Relaxed structures from a DFT study of C on N's site in a stack of orthorhombic Hf0.5Zr0.5O2 between TiN(111) electrodes with 5.6 more O per nm²

They can include metastable forms and reference structures, such as a clean host or a free molecule. Learned potentials proposed many of the starting structures, and made any amorphous part.

A periodic cell (CHf36N59O162Ti80Zr36), relaxed in r2SCAN:
374
Lattice="15.1531 0 0 0 10.5307 0 -0.4786 1.3889 25.1728" pbc="T T T"
Ti 1.724 2.496 0.026
Ti 7.702 2.516 0.015
Ti 4.675 2.566 0.016
Ti 9.188 5.081 0.032
Ti 6.163 5.188 -0.001
Ti 12.297 5.233 0.018
Ti 1.702 7.776 0.04
Ti 4.658 7.838 0.01
Ti 7.737 7.795 0.005
Ti 10.734 7.813 0.022
Ti 9.194 10.336 0.037
Ti 3.18 10.361 0.045
Ti 3.213 5.117 0.068
N 12.254 3.45 1.002
N 1.672 0.769 1.127
N 4.69 0.784 1.119
N 7.704 0.771 1.128
N 10.721 0.765 1.097
N 13.781 0.835 1.053
N 0.188 3.434 1.074
N 6.198 3.428 1.115
N 1.655 6.029 1.113
N 7.707 6.036 1.121
N 10.75 6.009 1.069
N 4.695 6.067 1.139
N 13.786 6.082 1.117
N 0.137 8.698 1.071
N 6.205 8.69 1.107
N 12.276 8.715 1.079
N 3.194 3.396 1.167
N 9.195 3.369 1.164
N 9.225 8.635 1.158
N 3.182 8.658 1.17
Ti 12.284 1.688 2.248
Ti 13.795 4.31 2.246
Ti 9.23 1.648 2.301
Ti 0.125 1.663 2.282
Ti 3.167 1.661 2.307
Ti 6.2 1.67 2.305
Ti 1.668 4.293 2.288
Ti 4.705 4.283 2.332
Ti 7.699 4.274 2.325
Ti 10.73 4.271 2.276
Ti 0.119 6.936 2.299
Ti 3.199 6.94 2.325
Ti 6.203 6.933 2.301
Ti 9.233 6.92 2.301
Ti 12.278 6.948 2.287
Ti 4.692 9.544 2.323
Ti 7.714 9.542 2.323
Ti 1.671 9.561 2.288
Ti 10.737 9.552 2.287
Ti 13.779 9.594 2.262
N 10.752 2.537 3.529
N 1.651 2.553 3.532
N 13.782 2.558 3.508
N 0.138 5.185 3.523
N 12.267 5.182 3.511
N 1.648 7.802 3.529
N 10.755 7.801 3.539
N 13.775 7.818 3.518
N 3.184 10.444 3.545
N 0.132 10.454 3.515
N 12.268 10.458 3.508
N 4.692 2.526 3.569
N 7.715 2.517 3.573
N 3.176 5.176 3.554
N 6.203 5.155 3.568
N 9.227 5.155 3.552
N 4.706 7.794 3.571
N 7.72 7.783 3.57
N 6.202 10.419 3.562
N 9.224 10.421 3.556
Ti 7.698 0.749 4.816
Ti 1.644 0.78 4.774
Ti 4.707 0.771 4.815
Ti 10.747 0.786 4.775
Ti 13.774 0.792 4.772
Ti 0.138 3.443 4.763
Ti 3.167 3.422 4.8
Ti 6.211 3.38 4.835
Ti 9.236 3.418 4.802
Ti 12.279 3.434 4.753
Ti 4.704 6.034 4.812
Ti 7.7 6.019 4.817
Ti 10.742 6.047 4.78
Ti 13.777 6.047 4.787
Ti 1.647 6.057 4.788
Ti 6.216 8.643 4.827
Ti 0.151 8.713 4.767
Ti 3.151 8.695 4.795
Ti 9.237 8.678 4.804
Ti 12.282 8.697 4.755
N 12.271 1.691 5.944
N 1.649 4.318 5.939
N 10.751 4.323 5.935
N 12.269 6.954 5.949
N 10.754 9.589 5.927
N 6.195 1.608 6.035
N 9.246 1.644 5.979
N 0.141 1.673 5.98
N 3.173 1.687 5.969
N 7.724 4.24 6.039
N 4.673 4.281 5.985
N 13.77 4.316 5.963
N 0.147 6.932 5.985
N 6.198 6.872 6.034
N 9.249 6.909 5.982
N 3.173 6.956 5.972
N 4.675 9.549 5.992
N 7.726 9.506 6.035
C 1.647 9.583 5.95
N 13.773 9.585 5.967
Ti 1.684 2.59 7.049
Ti 10.782 2.596 7.032
Ti 3.14 5.2 7.047
Ti 12.212 5.195 7.03
Ti 10.786 7.871 7.037
Ti 12.207 10.465 7.025
Ti 7.724 2.439 7.107
Ti 4.675 2.565 7.094
Ti 13.773 2.588 7.052
Ti 6.189 5.087 7.11
Ti 0.155 5.155 7.071
Ti 9.257 5.173 7.088
Ti 7.73 7.711 7.107
Ti 4.677 7.824 7.093
Ti 13.779 7.843 7.054
Ti 1.688 7.856 7.067
Ti 0.16 10.435 7.076
Ti 6.202 10.353 7.112
Ti 9.263 10.436 7.087
Ti 3.127 10.471 7.06
O 1.632 0.859 8.341
O 10.756 0.859 8.269
O 3.166 3.487 8.292
O 12.293 3.484 8.335
O 1.629 6.095 8.348
O 10.75 6.145 8.279
O 3.185 8.746 8.306
O 12.308 8.765 8.309
O 4.578 0.621 8.546
O 7.557 0.629 8.528
O 13.968 0.815 8.537
O 6.349 3.237 8.526
O 9.36 3.262 8.52
O -0.022 3.433 8.525
O 4.561 5.891 8.527
O 7.547 5.884 8.514
O 13.98 6.069 8.535
O 6.363 8.52 8.536
O 9.363 8.522 8.515
O -0.029 8.699 8.54
Hf 0.469 1.774 9.786
Hf 13.46 4.416 9.78
Hf 0.465 7.031 9.794
Hf 13.464 9.676 9.773
Hf 5.869 1.557 9.898
Hf 8.039 4.19 9.87
Hf 5.856 6.814 9.888
Hf 8.02 9.458 9.853
Hf 10.618 1.95 9.995
Hf 3.295 4.585 10.02
Hf 10.583 7.195 10.021
Hf 3.315 9.844 10.029
O 12.08 5.788 10.611
O 12.089 11.08 10.626
O 1.84 3.181 10.655
O 9.249 5.742 10.716
O 1.842 8.441 10.656
O 9.311 11.064 10.747
O 4.599 3.133 10.78
O 4.618 8.407 10.795
O 12.017 8.525 10.821
O 1.913 0.632 10.873
O 7.221 2.592 10.939
O 12.022 3.255 10.858
O 6.651 5.19 10.897
O 1.9 5.895 10.882
O 7.222 7.828 10.934
O 6.709 10.488 10.952
O 14.512 3.185 11.137
O 14.504 8.441 11.148
O 14.575 11.071 11.141
O 14.562 5.817 11.162
O 9.437 8.633 11.192
O 4.449 0.668 11.27
O 9.486 3.296 11.25
O 4.428 5.938 11.256
Zr 13.049 1.91 12.144
Zr 3.072 2.114 12.094
Zr 10.859 4.691 12.087
Zr 3.077 7.382 12.1
Zr 10.855 10.011 12.056
Zr 0.894 4.552 12.182
Zr 13.039 7.201 12.157
Zr 0.904 9.819 12.171
O 10.664 6.808 12.264
Zr 8.442 1.682 12.407
Zr 5.467 4.331 12.421
Zr 8.459 7.013 12.414
Zr 5.459 9.617 12.449
O 1.652 3.061 13.445
O 11.827 3.196 13.402
O 12.402 5.635 13.373
O 2.124 5.849 13.443
O 7.08 5.765 13.413
O 6.898 8.392 13.437
O 11.904 8.536 13.416
O 12.296 10.979 13.415
O 2.111 11.106 13.45
O 6.87 3.12 13.457
O 1.649 8.335 13.451
O 7.026 11.022 13.46
O 4.317 2.662 13.697
O 4.333 7.935 13.699
O 9.606 10.533 13.664
O 9.66 5.201 13.763
O 14.199 2.437 13.882
O -0.191 5.058 13.938
O 14.201 7.695 13.882
O -0.236 10.352 13.889
O 9.215 2.569 14.072
O 4.711 5.241 14.091
O 9.207 7.863 14.122
O 4.683 10.511 14.116
Hf 10.909 1.597 14.609
Hf 10.934 6.866 14.564
Hf 0.718 1.561 14.71
Hf 5.821 1.635 14.742
Hf 3.027 4.238 14.661
Hf 8.101 4.243 14.719
Hf 13.255 4.18 14.667
Hf 0.722 6.827 14.708
Hf 5.85 6.888 14.722
Hf 3.013 9.499 14.678
Hf 8.097 9.533 14.73
Hf 13.251 9.487 14.687
O 12.195 5.601 15.849
O 11.856 2.957 15.9
O 11.847 8.227 15.896
O 12.192 10.858 15.921
O 1.75 2.949 15.963
O 6.787 2.998 16.006
O 2.099 5.585 15.976
O 7.136 5.628 15.966
O 1.753 8.21 15.973
O 6.795 8.267 15.993
O 2.082 10.848 15.988
O 7.128 10.902 15.988
O 9.833 6.35 16.334
O 9.816 1.067 16.363
O 4.123 3.704 16.401
O 4.118 8.972 16.412
O 14.249 8.952 16.437
O -0.3 1.032 16.453
O 4.779 1.123 16.517
O 9.147 3.732 16.463
O 14.229 3.681 16.454
O -0.285 6.306 16.454
O 4.789 6.392 16.488
O 9.141 9.026 16.484
Zr 8.196 1.95 17.247
Zr 13.195 1.928 17.214
Zr 10.832 4.593 17.154
Zr 8.224 7.208 17.242
Zr 13.206 7.211 17.181
Zr 10.818 9.849 17.217
Zr 3.112 1.957 17.289
Zr 0.727 4.566 17.263
Zr 5.75 4.592 17.269
Zr 3.127 7.215 17.278
Zr 0.722 9.835 17.299
Zr 5.751 9.851 17.268
O 12.192 5.856 18.412
O 11.826 3.221 18.458
O 7.134 5.907 18.524
O 11.851 8.485 18.461
O 12.184 11.127 18.522
O 7.14 11.159 18.535
O 1.758 3.266 18.577
O 6.81 3.277 18.58
O 2.08 5.889 18.566
O 1.775 8.529 18.586
O 6.796 8.535 18.585
O 2.069 11.169 18.585
O 14.253 2.533 18.93
O 9.779 5.2 18.861
O 14.252 7.842 18.924
O 9.198 2.55 18.976
O 4.15 2.592 19.021
O -0.318 5.195 18.973
O 4.711 5.209 18.986
O 9.212 7.831 18.959
O 4.162 7.854 19.011
O -0.312 10.45 19.027
O 4.719 10.474 18.995
O 9.791 10.452 18.956
Hf 13.157 4.268 19.695
Hf 10.892 6.901 19.717
Hf 0.697 1.672 19.822
Hf 5.814 1.671 19.776
Hf 10.844 1.66 19.768
Hf 3.089 4.299 19.844
Hf 8.21 4.306 19.792
Hf 0.692 6.925 19.773
Hf 5.818 6.932 19.78
Hf 8.173 9.543 19.803
Hf 13.163 9.522 19.759
Hf 3.128 9.55 19.844
O 12.167 5.597 20.927
O 11.841 2.974 21.033
O 11.814 8.247 21.021
O 7.097 5.573 21.075
O 7.106 10.85 21.08
O 12.195 10.923 21.128
O 1.699 2.976 21.169
O 6.763 2.978 21.185
O 2.065 5.622 21.165
O 1.681 8.248 21.182
O 6.8 8.21 21.204
O 2.116 10.87 21.172
O 14.211 3.628 21.335
O 9.698 6.235 21.272
O 9.226 3.612 21.435
O -0.354 6.339 21.407
O 4.722 6.281 21.409
O 14.159 8.96 21.419
O 9.727 11.513 21.39
O 4.745 11.555 21.422
O 4.119 3.641 21.542
O 4.13 8.874 21.548
O 9.214 8.875 21.469
O -0.314 11.541 21.519
Zr 8.194 1.92 22.239
Zr 10.817 9.807 22.224
Zr 3.147 1.921 22.266
Zr 13.27 2.055 22.339
Zr 10.84 4.669 22.29
Zr 3.129 7.107 22.312
Zr 8.221 7.084 22.283
Zr 0.598 9.793 22.265
Zr 0.456 4.691 22.362
Zr 5.688 4.676 22.392
Zr 5.687 9.918 22.398
Zr 13.257 7.244 22.513
O 11.693 6.256 23.308
O 14.049 5.464 23.606
O 11.832 3.181 23.727
O 11.847 8.77 23.712
O -0.3 3.003 23.816
O 9.543 5.298 23.778
O 7.012 5.817 23.75
O -0.264 8.383 23.809
O 7.171 10.999 23.774
O 5.715 3.181 23.903
O 1.442 5.69 23.91
O 4.214 5.697 23.853
O 5.712 8.463 23.924
O 1.218 10.897 23.927
O 4.217 10.946 23.856
O 13.312 11.147 23.877
O 8.651 2.839 23.995
O 2.726 2.961 23.978
O 8.714 8.176 23.976
O 2.71 8.264 23.968
O 10.214 10.884 23.953
Ti 13.382 3.987 25.08
Ti -0.359 6.609 25.101
Ti 13.304 9.203 25.103
Ti -0.304 11.875 25.143
Ti 11.769 11.86 25.149
Ti 10.174 3.9 25.165
Ti 5.715 11.837 25.159
